Relaxed point defects in Ag2BeSnTe4 (I-4)

Each is one defect in a periodic cell, named by the atoms that it adds and removes. Nearby atoms may have rearranged, and its site needn't be the most stable one. Unless it was free, the lattice is the bulk crystal's, which may come from another functional.

One Te vacancy (Ag16Be8Sn8Te31), relaxed in r2SCAN+rVV10:
63
Lattice="-12.6222 0 0 0 -12.6222 0 18.9332 18.9332 11.9647" pbc="T T T"
Ag -6.616 -6.584 0.241
Be -2.752 -2.836 0.383
Te -4.56 -7.967 1.313
Te -1.645 -4.664 1.325
Te -8.008 -4.528 1.345
Te 1.703 -1.715 1.31
Te -8 1.708 1.32
Te 1.736 -8.063 1.388
Te -4.596 -1.698 1.355
Te -1.718 1.723 1.367
Ag -6.302 3.208 2.922
Sn -3.165 -6.271 3.043
Sn 3.173 -6.288 2.994
Ag 0.038 -3.176 2.976
Ag -6.293 -3.132 3.022
Sn -3.182 0.042 3.035
Sn 3.117 0.03 2.957
Ag -0.005 3.147 3.019
Te 1.432 -4.875 4.65
Te -1.436 -1.459 4.581
Te 4.839 -1.421 4.602
Te -4.92 1.501 4.634
Te -1.45 4.865 4.637
Te 4.886 4.866 4.616
Te -4.892 -4.834 4.675
Te 1.43 1.446 4.653
Ag 3.102 -3.091 5.997
Ag 9.463 -3.096 6.005
Be 6.245 0.039 5.966
Be -0.115 0.053 5.971
Ag 9.429 3.201 6.025
Ag 3.07 3.27 5.981
Be 0.003 6.271 6.025
Be 6.27 6.321 5.997
Te 4.804 1.513 7.316
Te 11.233 1.564 7.324
Te 11.153 7.748 7.319
Te 4.828 7.785 7.324
Te 1.335 11.215 7.333
Te 7.721 11.246 7.318
Te 1.322 4.802 7.426
Te 7.725 4.916 7.369
Ag 3.374 12.303 8.713
Ag 9.501 12.727 8.842
Ag 3.024 6.377 8.865
Sn 6.33 3.145 8.991
Ag 9.548 6.25 9.009
Sn 12.593 9.436 8.982
Sn 6.344 9.456 8.951
Sn 13.032 2.735 9.258
Te 11.014 4.44 10.478
Te 4.511 4.624 10.519
Te 10.777 10.885 10.512
Te 8.026 7.967 10.597
Te 14.321 8.029 10.644
Te 4.636 10.892 10.64
Te 8.074 14.342 10.604
Ag 12.542 6.243 11.858
Ag 18.872 6.291 11.931
Ag 6.433 12.577 11.915
Be 9.513 15.855 11.904
Be 9.448 9.427 11.954
Be 15.786 9.46 11.962
